Relaxed structures: Pm-3m SrTiO3(100) on Pnma ThS2(100)

5 cells of SrTiO3(100) on 2 of ThS2(100), with [02-1] along [010]; the film is strained by −1.2% and −1.8% in the plane and +1.1% along its normal. The learned potential PET-MAD placed the film on the substrate, for up to three pairs of terminations. DFT then relaxed up to 6 Å on each side of the interface, with the rest of the substrate held and the rest of the film rigid, and the same atoms of each slab alone.

The interface (75 O, 56 S, 25 Sr, 28 Th and 25 Ti atoms), relaxed in r2SCAN+rVV10:
209
Lattice="8.5707 0 0 0 8.6242 0 0 0 60.48" pbc="T T F"
S 1.071 6.883 7.902
S 5.356 6.883 7.902
S 3.212 4.222 8.426
S 7.497 4.222 8.426
Th 3.212 7.221 9.499
Th 7.498 7.221 9.499
Th 1.069 3.412 9.834
Th 5.354 3.412 9.834
S 1.073 0.678 10.093
S 5.358 0.678 10.093
S 1.069 5.776 11.274
S 5.355 5.776 11.274
S 3.212 2.836 11.779
S 7.497 2.836 11.779
S 3.215 8.03 12.333
S 7.5 8.03 12.333
Th 1.072 1.033 13.158
Th 5.358 1.033 13.158
Th 3.214 5.377 13.327
Th 7.499 5.377 13.327
S 1.071 3.708 14.023
S 5.357 3.708 14.023
S 1.071 7.197 14.83
S 5.357 7.197 14.83
S 3.214 1.428 15.248
S 7.499 1.428 15.248
S 3.214 4.916 16.055
S 7.499 4.916 16.055
Th 1.071 3.29 16.85
Th 5.357 3.29 16.85
Th 3.214 7.602 16.862
Th 7.499 7.602 16.862
S 1.071 0.604 17.657
S 5.357 0.604 17.657
S 1.071 5.74 18.464
S 5.357 5.74 18.464
S 3.214 2.884 18.883
S 7.499 2.884 18.883
S 3.214 8.02 19.69
S 7.499 8.02 19.69
Th 1.071 1.022 20.485
Th 5.357 1.022 20.485
Th 3.214 5.334 20.497
Th 7.499 5.334 20.497
S 1.071 3.708 21.292
S 5.357 3.708 21.292
S 1.071 7.197 22.099
S 5.357 7.197 22.099
S 3.214 1.428 22.517
S 7.499 1.428 22.517
S 3.214 4.916 23.324
S 7.499 4.916 23.324
Th 1.071 3.29 24.12
Th 5.357 3.29 24.12
Th 3.214 7.602 24.131
Th 7.499 7.602 24.131
S 1.071 0.604 24.927
S 5.357 0.604 24.927
S 1.071 5.74 25.734
S 5.357 5.74 25.734
S 3.214 2.884 26.152
S 7.499 2.884 26.152
S 3.214 8.02 26.959
S 7.499 8.02 26.959
Th 1.071 1.08 27.703
Th 5.341 1.153 27.743
Th 3.236 5.335 27.663
Th 7.481 5.276 27.892
S 1.163 3.831 28.805
S 5.267 3.852 28.78
S 1.163 7.153 29.328
S 5.305 7.222 29.284
S 3.102 1.469 29.564
S 7.583 1.455 29.583
S 7.566 5.023 31.015
Th 7.539 7.761 31.056
Th 3.255 7.899 31.178
Th 1.009 3.091 31.743
S 2.721 5.232 32.106
S 1.019 0.14 32.538
S 3.86 1.694 32.534
S 7.194 2.205 32.635
S 5.439 7.11 32.632
Th 5.215 4.168 33.119
O 0.796 3.856 34.143
O 6.719 4.967 34.591
Ti 7.77 3.075 34.847
O 3.381 3.313 34.822
Ti 4.19 1.463 34.944
Ti 2.464 4.958 34.867
O 4.189 5.713 34.885
O 5.811 2.542 34.992
O 1.558 6.632 34.979
Ti 6.005 6.804 34.985
O 7.624 7.562 35.002
Ti 0.862 8.371 34.997
O 2.482 0.63 35.161
O 8.499 1.473 35.245
O 5.056 8.465 35.208
O 7.703 3.424 36.809
O 2.321 4.851 36.782
Sr 6.776 0.682 36.892
O 4.148 1.651 36.935
Sr 1.658 2.34 36.914
Sr 5.056 4.098 36.86
Sr 8.477 5.858 36.898
O 5.938 6.563 36.871
Sr 3.347 7.504 36.862
O 0.774 8.304 36.941
Ti 4.195 1.519 38.823
O 8.482 1.523 38.792
O 5.933 2.374 38.818
Ti 7.627 3.255 38.827
O 4.166 5.823 38.786
Ti 0.773 8.407 38.847
O 5.04 8.402 38.794
O 2.476 0.646 38.856
O 3.333 3.255 38.896
O 0.763 4.099 38.893
Ti 2.466 4.948 38.869
O 6.752 4.961 38.894
O 1.613 6.664 38.869
Ti 5.908 6.682 38.86
O 7.599 7.551 38.858
Sr 6.76 0.651 40.808
O 4.188 1.513 40.808
Sr 1.617 2.375 40.808
O 7.616 3.238 40.808
Sr 5.045 4.1 40.808
O 2.474 4.963 40.808
Sr 8.474 5.825 40.808
O 5.902 6.687 40.808
Sr 3.331 7.55 40.808
O 0.76 8.412 40.808
O 2.474 0.651 42.781
Ti 4.188 1.513 42.781
O 8.474 1.513 42.781
O 5.902 2.375 42.781
O 3.331 3.238 42.781
Ti 7.616 3.238 42.781
O 0.76 4.1 42.781
Ti 2.474 4.963 42.781
O 6.76 4.963 42.781
O 4.188 5.825 42.781
O 1.617 6.687 42.781
Ti 5.902 6.687 42.781
O 7.616 7.55 42.781
Ti 0.76 8.412 42.781
O 5.045 8.412 42.781
Sr 6.76 0.651 44.754
O 4.188 1.513 44.754
Sr 1.617 2.375 44.754
O 7.616 3.238 44.754
Sr 5.045 4.1 44.754
O 2.474 4.963 44.754
Sr 8.474 5.825 44.754
O 5.902 6.687 44.754
Sr 3.331 7.55 44.754
O 0.76 8.412 44.754
O 2.474 0.651 46.727
Ti 4.188 1.513 46.727
O 8.474 1.513 46.727
O 5.902 2.375 46.727
O 3.331 3.238 46.727
Ti 7.616 3.238 46.727
O 0.76 4.1 46.727
Ti 2.474 4.963 46.727
O 6.76 4.963 46.727
O 4.188 5.825 46.727
O 1.617 6.687 46.727
Ti 5.902 6.687 46.727
O 7.616 7.55 46.727
Ti 0.76 8.412 46.727
O 5.045 8.412 46.727
Sr 6.764 0.652 48.645
Sr 1.621 2.377 48.645
Sr 5.05 4.101 48.645
Sr 8.478 5.826 48.645
Sr 3.336 7.551 48.645
O 4.187 1.511 48.681
O 7.615 3.236 48.681
O 2.473 4.961 48.681
O 5.901 6.686 48.681
O 0.759 8.411 48.681
O 2.474 0.648 50.661
Ti 4.193 1.515 50.704
O 8.471 1.51 50.664
O 5.902 2.373 50.661
O 3.329 3.235 50.664
Ti 7.621 3.24 50.704
O 0.76 4.098 50.661
Ti 2.479 4.964 50.704
O 6.757 4.96 50.664
O 4.188 5.823 50.661
O 1.615 6.685 50.664
Ti 5.907 6.689 50.704
O 7.616 7.548 50.661
Ti 0.765 8.414 50.704
O 5.043 8.409 50.664
Sr 6.765 0.654 52.439
Sr 1.622 2.378 52.439
Sr 5.051 4.103 52.439
Sr 8.479 5.828 52.439
Sr 3.337 7.553 52.439
O 4.186 1.51 52.628
O 7.615 3.235 52.628
O 2.472 4.96 52.628
O 5.9 6.684 52.628
O 0.758 8.409 52.628

The strained slab of Pm-3m SrTiO3(100) alone (75 O, 25 Sr and 25 Ti atoms), relaxed in r2SCAN+rVV10:
125
Lattice="8.5707 0 0 0 8.6242 0 0 0 30.72" pbc="T T F"
O 2.485 0.632 6.514
O 8.483 1.498 6.528
O 5.914 2.357 6.513
O 3.341 3.223 6.529
O 0.771 4.082 6.514
O 6.769 4.948 6.53
O 4.2 5.807 6.512
O 1.626 6.673 6.53
O 7.628 7.532 6.513
O 5.055 8.398 6.529
Ti 4.169 1.55 6.611
Ti 7.598 3.274 6.611
Ti 2.455 4.999 6.611
Ti 5.883 6.724 6.611
Ti 0.741 8.449 6.611
Sr 6.75 0.668 8.36
Sr 1.608 2.393 8.36
Sr 5.037 4.118 8.36
Sr 8.465 5.842 8.36
Sr 3.322 7.567 8.36
O 4.188 1.516 8.466
O 7.616 3.239 8.466
O 2.475 4.965 8.466
O 5.902 6.69 8.466
O 0.759 8.415 8.466
O 2.474 0.652 10.439
O 8.472 1.518 10.441
O 5.902 2.377 10.439
O 3.329 3.243 10.441
O 0.76 4.102 10.438
O 6.758 4.968 10.441
O 4.188 5.827 10.439
O 1.616 6.693 10.441
O 7.616 7.552 10.439
O 5.044 8.418 10.441
Ti 4.18 1.529 10.452
Ti 7.608 3.254 10.452
Ti 2.466 4.979 10.452
Ti 5.894 6.704 10.452
Ti 0.752 8.429 10.452
Sr 6.755 0.659 12.396
O 4.184 1.522 12.396
Sr 1.613 2.384 12.396
O 7.612 3.247 12.396
Sr 5.041 4.109 12.396
O 2.47 4.971 12.396
Sr 8.469 5.834 12.396
O 5.898 6.696 12.396
Sr 3.327 7.559 12.396
O 0.756 8.421 12.396
O 2.47 0.659 14.369
Ti 4.184 1.522 14.369
O 8.469 1.522 14.369
O 5.898 2.384 14.369
O 3.327 3.247 14.369
Ti 7.612 3.247 14.369
O 0.756 4.109 14.369
Ti 2.47 4.971 14.369
O 6.755 4.971 14.369
O 4.184 5.834 14.369
O 1.613 6.696 14.369
Ti 5.898 6.696 14.369
O 7.612 7.559 14.369
Ti 0.756 8.421 14.369
O 5.041 8.421 14.369
Sr 6.755 0.659 16.342
O 4.184 1.522 16.342
Sr 1.613 2.384 16.342
O 7.612 3.247 16.342
Sr 5.041 4.109 16.342
O 2.47 4.971 16.342
Sr 8.469 5.834 16.342
O 5.898 6.696 16.342
Sr 3.327 7.559 16.342
O 0.756 8.421 16.342
O 2.47 0.659 18.315
Ti 4.184 1.522 18.315
O 8.469 1.522 18.315
O 5.898 2.384 18.315
O 3.327 3.247 18.315
Ti 7.612 3.247 18.315
O 0.756 4.109 18.315
Ti 2.47 4.971 18.315
O 6.755 4.971 18.315
O 4.184 5.834 18.315
O 1.613 6.696 18.315
Ti 5.898 6.696 18.315
O 7.612 7.559 18.315
Ti 0.756 8.421 18.315
O 5.041 8.421 18.315
Sr 6.76 0.661 20.233
Sr 1.617 2.386 20.233
Sr 5.046 4.11 20.233
Sr 8.474 5.835 20.233
Sr 3.331 7.56 20.233
O 4.183 1.52 20.269
O 7.611 3.245 20.269
O 2.469 4.97 20.269
O 5.897 6.695 20.269
O 0.755 8.42 20.269
O 2.47 0.657 22.249
O 5.898 2.382 22.249
O 0.755 4.107 22.249
O 4.184 5.832 22.249
O 7.612 7.557 22.249
Ti 4.189 1.524 22.292
O 8.467 1.519 22.252
O 3.325 3.244 22.252
Ti 7.617 3.248 22.292
Ti 2.474 4.973 22.292
O 6.753 4.969 22.252
O 1.611 6.693 22.252
Ti 5.903 6.698 22.292
Ti 0.76 8.423 22.292
O 5.039 8.418 22.252
Sr 6.761 0.662 24.027
Sr 1.618 2.387 24.027
Sr 5.046 4.112 24.027
Sr 8.475 5.837 24.027
Sr 3.332 7.562 24.027
O 4.182 1.519 24.216
O 7.61 3.244 24.216
O 2.468 4.968 24.216
O 5.896 6.693 24.216
O 0.754 8.418 24.216

The interface (75 O, 56 S, 25 Sr, 28 Th and 25 Ti atoms), relaxed in r2SCAN+rVV10:
209
Lattice="8.5707 0 0 0 8.6242 0 0 0 60.48" pbc="T T F"
S 1.071 6.883 7.635
S 5.356 6.883 7.635
S 3.212 4.222 8.159
S 7.497 4.222 8.159
Th 3.212 7.221 9.232
Th 7.498 7.221 9.232
Th 1.069 3.412 9.567
Th 5.354 3.412 9.567
S 1.073 0.678 9.826
S 5.358 0.678 9.826
S 1.069 5.776 11.007
S 5.355 5.776 11.007
S 3.212 2.836 11.512
S 7.497 2.836 11.512
S 3.215 8.03 12.066
S 7.5 8.03 12.066
Th 1.072 1.033 12.891
Th 5.358 1.033 12.891
Th 3.214 5.377 13.06
Th 7.499 5.377 13.06
S 1.071 3.708 13.756
S 5.357 3.708 13.756
S 1.071 7.197 14.562
S 5.357 7.197 14.562
S 3.214 1.428 14.981
S 7.499 1.428 14.981
S 3.214 4.916 15.788
S 7.499 4.916 15.788
Th 1.071 3.29 16.583
Th 5.357 3.29 16.583
Th 3.214 7.602 16.595
Th 7.499 7.602 16.595
S 1.071 0.604 17.39
S 5.357 0.604 17.39
S 1.071 5.74 18.197
S 5.357 5.74 18.197
S 3.214 2.884 18.616
S 7.499 2.884 18.616
S 3.214 8.02 19.422
S 7.499 8.02 19.422
Th 1.071 1.022 20.218
Th 5.357 1.022 20.218
Th 3.214 5.334 20.23
Th 7.499 5.334 20.23
S 1.071 3.708 21.025
S 5.357 3.708 21.025
S 1.071 7.197 21.832
S 5.357 7.197 21.832
S 3.214 1.428 22.25
S 7.499 1.428 22.25
S 3.214 4.916 23.057
S 7.499 4.916 23.057
Th 1.071 3.29 23.853
Th 5.357 3.29 23.853
Th 3.214 7.602 23.864
Th 7.499 7.602 23.864
S 1.071 0.604 24.66
S 5.357 0.604 24.66
S 1.071 5.74 25.466
S 5.357 5.74 25.466
S 3.214 2.884 25.885
S 7.499 2.884 25.885
S 3.214 8.02 26.692
S 7.499 8.02 26.692
Th 1.075 1.034 27.427
Th 3.238 5.366 27.431
Th 5.325 1.135 27.496
Th 7.479 5.272 27.592
S 1.174 3.79 28.429
S 5.245 3.832 28.564
S 1.236 7.148 29.048
S 5.262 7.23 29.06
S 3.073 1.415 29.326
S 7.61 1.456 29.373
S 7.646 5.001 30.553
Th 7.585 7.693 30.759
Th 3.292 7.919 31.126
Th 1.137 2.904 31.187
S 2.632 5.222 31.871
S 0.98 0.036 32.312
Th 5.34 4.207 32.272
S 3.679 1.902 32.351
S 5.564 7.175 32.517
S 7.505 2.524 32.671
O 5.238 4.346 34.331
Sr 0.768 0.072 35.329
O 6.789 0.777 35.334
Sr 4.231 1.683 35.302
O 1.579 2.63 35.264
Sr 2.467 5.248 35.264
O 8.551 6.096 35.282
O 3.31 7.822 35.265
Sr 7.688 3.478 35.401
Sr 5.976 6.96 35.406
O 3.417 3.506 37.002
O 4.232 6.013 37.045
Ti 1.668 2.631 37.117
O 5.906 2.655 37.087
O 6.752 5.18 37.105
Ti 3.356 7.795 37.127
O 2.518 0.902 37.232
Ti 6.797 0.892 37.162
Ti 8.525 6.081 37.153
O 5.07 0.011 37.273
O 8.508 1.77 37.26
O 0.81 4.354 37.256
O 1.653 6.925 37.27
O 7.652 7.785 37.304
Ti 5.075 4.342 37.38
Sr 0.8 0.039 39.199
O 6.765 0.937 39.226
Sr 4.191 1.675 39.226
O 1.708 2.648 39.207
Sr 7.733 3.454 39.227
O 5.049 4.341 39.174
Sr 2.433 5.24 39.229
O 8.471 6.032 39.221
Sr 5.965 7.005 39.236
O 3.38 7.75 39.213
O 5.079 0.032 41.169
O 2.507 0.895 41.169
Ti 6.793 0.895 41.169
O 8.507 1.757 41.169
Ti 1.65 2.619 41.169
O 5.936 2.619 41.169
O 3.364 3.482 41.169
O 0.793 4.344 41.169
Ti 5.079 4.344 41.169
O 6.793 5.207 41.169
O 4.221 6.069 41.169
Ti 8.507 6.069 41.169
O 1.65 6.932 41.169
Ti 3.364 7.794 41.169
O 7.65 7.794 41.169
Sr 0.793 0.032 43.142
O 6.793 0.895 43.142
Sr 4.221 1.757 43.142
O 1.65 2.619 43.142
Sr 7.65 3.482 43.142
O 5.079 4.344 43.142
Sr 2.507 5.207 43.142
O 8.507 6.069 43.142
Sr 5.936 6.932 43.142
O 3.364 7.794 43.142
O 5.079 0.032 45.115
O 2.507 0.895 45.115
Ti 6.793 0.895 45.115
O 8.507 1.757 45.115
Ti 1.65 2.619 45.115
O 5.936 2.619 45.115
O 3.364 3.482 45.115
O 0.793 4.344 45.115
Ti 5.079 4.344 45.115
O 6.793 5.207 45.115
O 4.221 6.069 45.115
Ti 8.507 6.069 45.115
O 1.65 6.932 45.115
Ti 3.364 7.794 45.115
O 7.65 7.794 45.115
Sr 0.793 0.032 47.088
O 6.793 0.895 47.088
Sr 4.221 1.757 47.088
O 1.65 2.619 47.088
Sr 7.65 3.482 47.088
O 5.079 4.344 47.088
Sr 2.507 5.207 47.088
O 8.507 6.069 47.088
Sr 5.936 6.932 47.088
O 3.364 7.794 47.088
O 5.083 0.03 49.049
O 2.512 0.894 49.046
Ti 6.785 0.895 49.026
O 8.512 1.754 49.049
Ti 1.642 2.62 49.026
O 5.94 2.619 49.046
O 3.369 3.479 49.049
O 0.798 4.344 49.046
Ti 5.07 4.345 49.026
O 6.798 5.204 49.049
O 4.226 6.068 49.046
Ti 8.499 6.069 49.026
O 1.655 6.929 49.049
Ti 3.356 7.794 49.026
O 7.655 7.793 49.046
O 6.794 0.893 51.012
O 1.652 2.618 51.012
O 5.08 4.343 51.012
O 8.509 6.068 51.012
O 3.366 7.793 51.012
Sr 0.794 0.032 51.108
Sr 4.222 1.757 51.108
Sr 7.65 3.482 51.108
Sr 2.508 5.207 51.108
Sr 5.936 6.931 51.108
Ti 6.794 0.893 52.864
Ti 1.652 2.618 52.864
Ti 5.08 4.343 52.864
Ti 8.508 6.068 52.864
Ti 3.366 7.792 52.864
O 5.081 0.032 52.977
O 2.51 0.894 52.956
O 8.51 1.757 52.977
O 5.938 2.619 52.956
O 3.367 3.482 52.977
O 0.796 4.344 52.956
O 6.795 5.207 52.977
O 4.224 6.069 52.956
O 1.653 6.931 52.977
O 7.652 7.793 52.956

The strained slab of Pm-3m SrTiO3(100) alone (75 O, 25 Sr and 25 Ti atoms), relaxed in r2SCAN+rVV10:
125
Lattice="8.5707 0 0 0 8.6242 0 0 0 30.72" pbc="T T F"
O 6.791 0.944 6.502
O 1.649 2.668 6.502
O 5.077 4.393 6.502
O 8.505 6.118 6.502
O 3.363 7.843 6.502
Sr 0.792 0.084 6.692
Sr 4.22 1.808 6.692
Sr 7.648 3.533 6.692
Sr 2.506 5.258 6.692
Sr 5.934 6.983 6.692
Ti 6.791 0.946 8.428
Ti 1.648 2.67 8.428
Ti 5.077 4.395 8.428
Ti 8.505 6.12 8.428
Ti 3.362 7.845 8.428
O 5.077 0.081 8.47
O 2.505 0.944 8.469
O 8.505 1.806 8.47
O 5.934 2.669 8.469
O 3.363 3.531 8.47
O 0.791 4.394 8.469
O 6.791 5.256 8.47
O 4.22 6.118 8.469
O 1.649 6.981 8.47
O 7.648 7.843 8.469
O 6.791 0.944 10.446
O 1.649 2.669 10.446
O 5.077 4.394 10.446
O 8.505 6.119 10.446
O 3.363 7.844 10.446
Sr 0.793 0.083 10.485
Sr 4.221 1.808 10.485
Sr 7.649 3.533 10.485
Sr 2.507 5.258 10.485
Sr 5.935 6.982 10.485
O 5.077 0.083 12.406
O 2.506 0.945 12.406
Ti 6.791 0.945 12.406
O 8.505 1.807 12.406
Ti 1.649 2.67 12.406
O 5.934 2.67 12.406
O 3.363 3.532 12.406
O 0.792 4.395 12.406
Ti 5.077 4.395 12.406
O 6.791 5.257 12.406
O 4.22 6.119 12.406
Ti 8.505 6.119 12.406
O 1.649 6.982 12.406
Ti 3.363 7.844 12.406
O 7.648 7.844 12.406
Sr 0.792 0.083 14.379
O 6.791 0.945 14.379
Sr 4.22 1.807 14.379
O 1.649 2.67 14.379
Sr 7.648 3.532 14.379
O 5.077 4.395 14.379
Sr 2.506 5.257 14.379
O 8.505 6.119 14.379
Sr 5.934 6.982 14.379
O 3.363 7.844 14.379
O 5.077 0.083 16.352
O 2.506 0.945 16.352
Ti 6.791 0.945 16.352
O 8.505 1.807 16.352
Ti 1.649 2.67 16.352
O 5.934 2.67 16.352
O 3.363 3.532 16.352
O 0.792 4.395 16.352
Ti 5.077 4.395 16.352
O 6.791 5.257 16.352
O 4.22 6.119 16.352
Ti 8.505 6.119 16.352
O 1.649 6.982 16.352
Ti 3.363 7.844 16.352
O 7.648 7.844 16.352
Sr 0.792 0.083 18.325
O 6.791 0.945 18.325
Sr 4.22 1.807 18.325
O 1.649 2.67 18.325
Sr 7.648 3.532 18.325
O 5.077 4.395 18.325
Sr 2.506 5.257 18.325
O 8.505 6.119 18.325
Sr 5.934 6.982 18.325
O 3.363 7.844 18.325
O 5.082 0.08 20.285
O 2.511 0.944 20.282
Ti 6.783 0.945 20.263
O 8.51 1.805 20.285
Ti 1.641 2.67 20.263
O 5.939 2.669 20.282
O 3.368 3.529 20.285
O 0.796 4.394 20.282
Ti 5.069 4.395 20.263
O 6.796 5.254 20.285
O 4.225 6.119 20.282
Ti 8.497 6.12 20.263
O 1.654 6.979 20.285
Ti 3.355 7.844 20.263
O 7.653 7.843 20.282
O 6.793 0.944 22.248
O 1.65 2.669 22.248
O 5.079 4.393 22.248
O 8.507 6.118 22.248
O 3.365 7.843 22.248
Sr 0.792 0.082 22.344
Sr 4.22 1.807 22.344
Sr 7.649 3.532 22.344
Sr 2.506 5.257 22.344
Sr 5.934 6.982 22.344
Ti 6.792 0.943 24.101
Ti 1.65 2.668 24.101
Ti 5.078 4.393 24.101
Ti 8.507 6.118 24.101
Ti 3.364 7.843 24.101
O 5.08 0.082 24.214
O 2.508 0.944 24.192
O 8.508 1.807 24.214
O 5.936 2.669 24.192
O 3.366 3.532 24.214
O 0.794 4.394 24.192
O 6.794 5.257 24.214
O 4.222 6.119 24.192
O 1.651 6.982 24.214
O 7.651 7.844 24.192
